Relaxed crystal structures

AcCu3Mn4O12 (Im-3), relaxed in r2SCAN:
{"group": "Im-3", "cell": {"a": 7.339}, "sites": [["Ac", "2a", 0, 0, 0], ["Cu", "6b", 0, 0.5, 0.5], ["Mn", "8c", 0.25, 0.25, 0.25], ["O", "24g", 0, 0.1841, 0.3054]]}
